Relaxed surfaces of MnGaAl2 (I4/mmm)

Miller indices refer to the conventional cell with roughly a = 3.8 Å, c = 8.0 Å. A slab's termination, or an adsorbate's site, needn't be the most stable one. Unless it was free, the lattice is the bulk crystal's, which may come from another functional.

A (112) slab with F added as an adsorbate (16 Al, 1 F, 8 Ga and 8 Mn atoms, net moment 0.2 μB), relaxed in r2SCAN with the first 16 atoms held:
33
Lattice="5.4383 0 0 0 9.6063 0 0 0 21.0044" pbc="T T F"
Ga 2.719 2.976 5.626
Ga 2.719 7.779 5.626
Al 1.339 0.643 5.809
Al 4.099 0.643 5.809
Al 1.339 5.446 5.809
Al 4.099 5.446 5.809
Mn 0 3 5.994
Mn 0 7.803 5.994
Ga 0 1.477 8.131
Al 1.383 3.919 8.1
Al 4.055 3.919 8.1
Ga 0 6.281 8.131
Al 1.383 8.723 8.1
Al 4.055 8.723 8.1
Mn 2.719 1.523 8.17
Mn 2.719 6.326 8.17
Mn 5.437 0.033 10.302
Ga 2.718 4.879 10.348
Ga 2.716 0.05 10.366
Al 1.352 2.419 10.36
Al 4.087 2.419 10.359
Mn 0 4.836 10.424
Al 4.107 7.233 10.448
Al 1.327 7.231 10.454
Mn 2.721 3.374 12.441
Mn 2.719 8.179 12.528
Al 1.396 0.937 12.687
Al 4.042 0.94 12.684
Ga 0.002 3.238 12.692
Al 1.409 5.71 12.809
Al 4.031 5.719 12.807
Ga 5.436 8.33 12.752
F 0.002 5.752 14.05

A (112) slab (16 Al, 8 Ga and 8 Mn atoms), relaxed in r2SCAN with the first 16 atoms held:
32
Lattice="5.4383 0 0 0 9.6063 0 0 0 21.0044" pbc="T T F"
Ga 2.719 2.976 5.626
Ga 2.719 7.779 5.626
Al 1.339 0.643 5.809
Al 4.099 0.643 5.809
Al 1.339 5.446 5.809
Al 4.099 5.446 5.809
Mn 0 3 5.994
Mn 0 7.803 5.994
Ga 0 1.477 8.131
Al 1.383 3.919 8.1
Al 4.055 3.919 8.1
Ga 0 6.281 8.131
Al 1.383 8.723 8.1
Al 4.055 8.723 8.1
Mn 2.719 1.523 8.17
Mn 2.719 6.326 8.17
Mn 0 0.017 10.334
Mn 0 4.821 10.335
Ga 2.719 0.062 10.37
Al 1.336 2.426 10.404
Al 4.103 2.426 10.404
Ga 2.719 4.867 10.371
Al 1.335 7.229 10.404
Al 4.103 7.229 10.403
Mn 2.719 3.35 12.511
Mn 2.72 8.155 12.511
Al 1.379 0.902 12.696
Al 4.059 0.903 12.697
Al 1.38 5.706 12.697
Al 4.059 5.705 12.695
Ga 0 3.37 12.876
Ga 0 8.171 12.877
